Relaxed structures from a DFT study of gaseous Cu(OAc); name: (acetato)copper

They can include metastable forms and fragments. An ion may have rearranged or come apart. Learned potentials proposed many of the starting structures.

The neutral form of Cu(OAc) (2 C, 1 Cu, 3 H and 2 O atoms, singlet), relaxed in ωB97X-D3(BJ):
8
pbc="F F F"
Cu -1.368 -0.576 -2.389
O -0.173 0.742 -1.329
C -0.196 -0.099 -0.382
C 0.525 0.216 0.906
O -0.831 -1.19 -0.486
H 0.849 -0.702 1.393
H 1.369 0.878 0.717
H -0.175 0.73 1.57

The cation of Cu(OAc) (2 C, 1 Cu, 3 H and 2 O atoms, charge +1, doublet), relaxed in ωB97X-D3(BJ):
8
pbc="F F F"
Cu 1.718 -0.207 -2.095
O 1.406 0.535 -0.356
C 0.264 -0.042 -0.3
C -0.671 0.078 0.831
O 0.026 -0.724 -1.359
H -1.198 -0.867 0.975
H -0.137 0.381 1.731
H -1.408 0.846 0.574

The anion of Cu(OAc) (2 C, 1 Cu, 3 H and 2 O atoms, charge -1, doublet), relaxed in ωB97X-D3(BJ):
8
pbc="F F F"
Cu -1.877 1.42 -1.033
O 1.835 -0.251 -0.802
C 0.67 0.082 -0.571
C -0.011 -0.436 0.703
O -0.043 0.843 -1.319
H 0.669 -1.073 1.271
H -0.332 0.41 1.316
H -0.911 -0.995 0.434
